Relaxed surfaces of Ca2As7I (P213)

Miller indices refer to the conventional cell with roughly a = 10.2 Å. A slab's termination, or an adsorbate's site, needn't be the most stable one. Unless it was free, the lattice is the bulk crystal's, which may come from another functional.

A (110) slab (56 As, 16 Ca and 8 I atoms), relaxed in r2SCAN with the first 28 atoms held:
80
Lattice="10.138 0 0 0 14.3374 0 0 0 28.5306" pbc="T T F"
As 7.369 8.607 11.874
As 0.204 10.753 12.185
As 2.291 11.958 12.279
As 9.934 3.296 12.473
Ca 1.589 5.832 12.473
Ca 4.026 9.278 12.473
I 6.044 12.132 12.473
As 6.163 6.583 12.727
As 9.044 14.083 13.058
As 7.01 1.184 13.326
As 0.715 1.265 13.394
As 7.847 3.391 13.678
Ca 3.48 0 13.81
I 4.094 3.584 13.852
I 9.163 7.169 14.679
Ca 8.549 10.753 14.721
As 2.778 7.362 14.852
As 5.784 9.488 15.137
As 1.941 9.569 15.205
As 3.975 11.007 15.472
As 1.094 4.17 15.804
Ca 9.095 1.475 16.057
Ca 6.658 4.921 16.057
As 4.865 7.457 16.057
I 0.975 12.959 16.057
As 5.273 0 16.346
As 7.36 13.132 16.251
As 2.3 2.146 16.656
I 8.526 0.05 7.414
As 2.597 0.259 7.609
Ca 8.6 3.46 7.804
I 0.463 6.068 7.776
As 1.851 2.486 7.886
As 5.697 2.54 8.025
As 3.821 3.98 8.137
As 1.11 11.295 8.584
As 4.665 0.483 8.817
As 7.202 5.961 9.045
As 5.144 7.226 9.145
Ca 9.108 8.437 9.282
Ca 6.72 12.657 9.419
As 2.321 9.277 9.465
As 6.132 9.306 9.942
As 3.113 11.584 10.036
As 9.446 11.604 10.104
As 2.586 3.206 10.191
Ca 1.13 0.041 10.313
As 9.23 2.397 10.375
As 3.911 1.333 10.957
Ca 5.95 3.646 10.962
As 7.826 0.629 11.066
As 8.134 6.231 11.223
As 4.313 6.342 11.233
As 1.108 8.624 11.42
As 6.177 2.129 17.111
As 9.382 4.411 17.298
As 3.065 4.522 17.308
As 2.757 10.124 17.465
Ca 0.881 7.107 17.569
As 8.98 9.42 17.574
As 4.161 8.356 18.156
Ca 6.199 10.712 18.217
As 7.655 7.547 18.34
As 4.377 13.486 18.426
As 8.182 13.507 18.494
As 1.063 1.447 18.589
As 7.39 1.476 19.066
Ca 1.651 12.434 19.112
Ca 4.039 2.316 19.248
As 0.075 3.527 19.386
As 2.133 4.792 19.486
As 9.734 10.27 19.714
As 6.179 13.795 19.946
As 8.89 6.773 20.394
As 0.628 8.213 20.505
As 6.92 8.267 20.645
Ca 3.531 7.293 20.727
I 5.532 4.685 20.755
As 7.666 10.494 20.921
I 3.457 10.703 21.116

A (111) slab (56 As, 16 Ca and 8 I atoms), relaxed in r2SCAN with the first 32 atoms held:
80
Lattice="14.3374 0 0 7.1687 12.4165 0 0 0 27.1409" pbc="T T F"
As 12.211 0.164 11.493
As 1.205 1.759 11.493
As 8.089 10.493 11.493
Ca 12.862 3.287 12.336
Ca 19.397 9.495 12.336
Ca 10.753 12.051 12.336
Ca 14.337 8.278 13.112
As 6.57 1.022 13.363
As 10.168 5.179 13.363
As 4.768 6.216 13.363
I 15.716 4.935 13.502
I 10.753 8.755 13.502
I 16.543 11.143 13.502
As 4.699 2.489 13.558
As 9.832 2.825 13.558
As 6.975 7.103 13.558
As 12.899 0.154 13.778
As 0.853 1.168 13.778
As 7.754 11.094 13.778
Ca 7.169 4.139 14.745
As 12.191 5.671 14.756
As 17.668 7.722 14.756
As 13.153 11.44 14.756
As 12.879 3.521 15.526
As 19.186 9.393 15.526
As 10.947 11.919 15.526
As 7.423 0.838 15.711
As 3.873 1.903 15.747
As 10.753 2.403 15.747
As 4.183 5.569 15.711
As 9.9 6.009 15.711
As 6.88 8.111 15.747
As 13.679 5.058 7.52
As 17.455 9.317 7.52
As 11.879 10.458 7.52
As 11.941 6.652 7.713
As 16.943 7.015 7.713
As 14.128 11.166 7.713
As 13.064 3.078 8.87
As 19.477 9.775 8.87
As 10.471 11.98 8.87
Ca 14.337 8.278 9.049
As 14.632 4.836 9.809
As 11.209 9.743 9.809
As 17.171 10.254 9.809
As 4.789 1.118 9.861
As 10.975 3.588 9.861
As 11.124 6.029 9.878
As 17.892 6.62 9.878
As 5.743 7.71 9.861
As 13.996 12.185 9.878
As 0 0 10.315
Ca 9.337 1.298 10.969
Ca 3.624 3.681 10.969
I 7.169 4.139 11.039
Ca 8.545 7.438 10.969
As 13.157 6.133 11.222
As 16.785 8.328 11.222
As 13.07 10.372 11.222
Ca 15.617 3.215 16.137
Ca 9.313 9.7 16.137
Ca 18.082 11.917 16.137
As 14.337 8.278 16.472
As 5.871 2.113 17.059
As 9.572 4.028 17.059
As 6.063 6.276 17.059
I 0 0 17.354
As 14.92 6.201 17.622
As 12.248 8.811 17.622
As 15.844 9.821 17.622
Ca 11.875 5.8 17.983
Ca 17.715 7.384 17.983
Ca 13.423 11.65 17.983
Ca 7.169 4.139 18.961
I 8.028 1.171 19.84
I 4.169 4.879 19.84
I 9.309 6.367 19.84
As 14.751 6.89 19.919
As 12.929 8.613 19.919
As 15.332 9.329 19.919

A (210) slab (84 As, 24 Ca and 12 I atoms), relaxed in r2SCAN with the first 52 atoms held:
120
Lattice="10.138 0 0 0 22.6693 0 0 0 29.0165" pbc="T T F"
I 0.975 10.027 11.805
Ca 4.026 21.27 11.775
As 0.204 0.091 11.968
As 7.36 10.13 12.044
As 9.149 6.416 12.139
As 7.838 4.423 12.2
As 4.08 4.919 12.344
As 2.769 6.911 12.283
As 2.291 1.205 12.439
As 5.273 11.243 12.515
I 6.044 1.308 12.677
Ca 9.095 12.734 12.708
Ca 6.112 7.267 13.109
I 9.163 18.571 13.2
As 1.094 15.371 13.319
As 2.778 18.7 13.426
As 2.3 13.182 13.488
As 9.044 2.975 13.85
Ca 6.658 16.003 13.797
As 6.058 12.999 13.971
As 4.354 9.728 14.151
As 8.197 9.767 14.249
As 9.934 6.527 14.417
As 5.784 20.627 14.368
Ca 8.549 21.959 14.374
As 1.941 20.682 14.458
Ca 3.48 2.978 14.643
As 0.715 4.309 14.648
As 7.01 4.254 14.558
As 4.865 18.409 14.599
As 3.128 15.17 14.768
As 9.423 15.209 14.866
As 0.989 11.937 15.046
Ca 1.589 8.933 15.219
As 3.975 21.962 15.167
As 7.369 11.755 15.528
As 7.847 6.236 15.59
As 6.163 9.566 15.697
I 4.094 6.365 15.816
Ca 1.043 17.669 15.908
I 0.975 0.959 16.339
Ca 4.026 12.202 16.309
As 0.204 13.693 16.501
As 7.36 1.062 16.578
As 7.838 18.025 16.734
As 9.149 20.017 16.673
As 2.769 20.513 16.816
As 4.08 18.52 16.878
As 5.273 2.176 17.049
As 2.291 14.806 16.973
Ca 9.095 3.666 17.242
I 6.044 14.91 17.211
As 7.517 13.627 7.54
As 7.518 19.35 7.451
As 8.836 15.593 7.559
As 5.464 20.587 7.824
I 4.164 11.049 7.944
I 8.633 5.004 8.569
As 1.138 1.707 8.715
Ca 9.06 21.755 8.736
As 2.703 5.075 8.826
Ca 6.313 16.523 8.844
As 2.28 22.132 8.949
As 8.59 12.023 9.099
As 4.37 19.044 9.359
As 6.142 22.228 9.46
As 8.213 18.92 9.685
As 9.662 15.463 9.812
Ca 6.782 2.679 9.892
As 1.958 7.065 9.853
As 5.79 7.073 9.945
Ca 8.562 8.124 9.926
As 6.618 13.328 9.904
As 4.776 4.869 10.013
As 0.296 13.204 10.039
As 3.123 1.493 10.182
As 9.529 1.683 10.334
Ca 3.105 12.21 10.387
I 3.555 15.487 10.438
As 3.931 8.377 10.577
As 1.083 20.914 10.622
As 6.038 18.724 11.025
As 7.642 15.123 11.135
Ca 1.235 17.682 11.06
As 7.31 20.874 11.063
Ca 1.175 4.218 11.376
Ca 6.244 20.718 17.64
As 2.573 9.813 17.881
As 2.241 4.062 17.954
As 0.969 6.212 17.992
Ca 6.304 7.254 17.956
As 6.153 4.022 18.394
As 9 16.559 18.439
I 8.624 9.449 18.578
Ca 8.174 12.726 18.63
As 4.46 0.584 18.683
As 8.192 0.774 18.834
As 5.365 11.733 18.977
As 9.845 20.067 19.003
As 1.549 11.608 19.113
Ca 3.493 16.812 19.091
As 0.721 17.863 19.072
Ca 1.713 22.257 19.125
As 4.593 9.473 19.204
As 7.027 17.871 19.163
As 3.144 6.016 19.331
As 1.073 2.708 19.556
As 9.439 5.892 19.657
As 3.521 12.913 19.918
As 7.349 2.804 20.068
Ca 1.244 8.414 20.173
As 7.772 19.861 20.191
As 6.207 0.56 20.301
Ca 3.991 3.181 20.281
I 3.563 19.933 20.448
I 9.233 13.887 21.072
As 0.395 4.349 21.193
As 3.767 9.343 21.457
As 2.448 11.31 21.477
As 2.449 5.586 21.566

A (201) slab (84 As, 24 Ca and 12 I atoms), relaxed in r2SCAN with the first 56 atoms held:
120
Lattice="10.138 0 0 0 22.6693 0 0 0 29.6839" pbc="T T F"
As 4.354 11.195 11.667
As 8.197 11.285 11.721
As 2.769 7.821 11.862
Ca 4.026 14.469 11.908
As 9.149 7.338 12.044
As 1.094 1.608 12.149
Ca 6.658 2.402 12.152
Ca 6.112 8.601 12.309
Ca 1.043 5 12.841
Ca 1.589 11.2 12.998
As 6.163 11.993 13.001
As 4.08 6.263 13.106
Ca 9.095 21.802 13.242
As 7.838 5.781 13.288
As 3.128 2.317 13.429
As 9.423 2.407 13.483
Ca 8.549 16.579 13.574
As 2.3 22.628 13.598
As 9.934 8.794 13.8
As 5.273 20.494 13.982
As 6.058 0.103 14.093
I 0.975 19.094 14.144
As 3.975 17.058 14.206
As 7.36 19.32 14.273
As 5.784 15.511 14.368
As 1.941 15.609 14.407
I 9.163 13.166 14.667
As 2.778 13.404 14.771
As 7.847 9.265 14.913
I 4.094 9.504 15.017
As 7.01 7.06 15.276
As 0.715 7.158 15.316
As 2.291 3.349 15.411
I 6.044 3.575 15.539
As 9.044 5.612 15.477
As 0.989 22.567 15.59
As 0.204 2.176 15.702
As 4.865 13.875 15.884
As 7.369 0.041 16.086
Ca 3.48 6.09 16.11
As 4.354 20.262 16.2
As 8.197 20.352 16.255
Ca 4.026 0.867 16.442
As 2.769 16.889 16.395
As 9.149 16.406 16.578
As 1.094 10.676 16.683
Ca 6.658 11.469 16.686
Ca 6.112 17.669 16.843
Ca 1.043 14.068 17.375
Ca 1.589 20.268 17.532
As 6.163 21.061 17.535
As 4.08 15.331 17.64
Ca 9.095 8.2 17.776
As 7.838 14.848 17.822
As 3.128 11.385 17.963
As 9.423 11.475 18.017
As 0.877 15.135 7.435
As 9.349 20.795 7.434
I 0.421 9.843 8.126
As 2.989 15.878 8.576
As 2.27 13.497 8.719
As 7.802 19.497 8.661
As 9.171 15.726 8.841
Ca 0.533 18.327 8.769
Ca 9.012 12.611 9.031
Ca 8.717 7.551 9.226
As 10.121 22.201 9.218
Ca 1.52 2.1 9.281
As 5.176 11.421 9.423
I 9.081 4.098 9.528
As 6.048 13.674 9.48
As 3.986 8.04 9.654
As 1.976 6.621 9.824
As 7.251 10.219 9.793
As 5.846 6.584 9.878
I 4.203 0.819 10.145
As 2.765 4.443 10.254
As 8.112 0.258 10.375
As 7.016 20.854 10.57
As 2.236 16.728 10.693
As 1.187 13.366 10.861
As 0.723 20.608 10.879
As 0.134 15.56 11.001
As 8.889 19.222 11.006
I 5.81 17.367 11.142
As 4.887 4.867 11.287
As 7.292 13.663 11.517
Ca 3.32 19.209 11.971
Ca 8.389 3.461 17.713
As 2.223 9.006 18.167
As 9.956 17.802 18.396
I 0.741 5.303 18.542
As 3.82 3.447 18.678
As 5.203 7.109 18.683
As 5.792 2.061 18.805
As 6.256 9.304 18.822
As 7.305 5.941 18.991
As 1.947 1.815 19.114
As 3.043 22.412 19.309
As 7.834 18.227 19.43
I 9.272 21.851 19.539
As 0.777 16.085 19.806
As 2.182 12.451 19.891
As 7.045 16.048 19.86
As 9.055 14.629 20.03
As 0.979 8.996 20.203
I 4.012 18.571 20.156
As 0.107 11.249 20.261
Ca 6.589 20.569 20.403
As 5.052 0.468 20.466
Ca 3.648 15.118 20.458
Ca 3.943 10.058 20.652
As 4.102 6.943 20.843
Ca 5.602 4.343 20.915
As 2.733 3.172 21.023
As 7.339 9.173 20.965
As 8.058 6.791 21.107
I 5.49 12.826 21.558
As 5.946 7.535 22.249
As 4.28 1.874 22.25
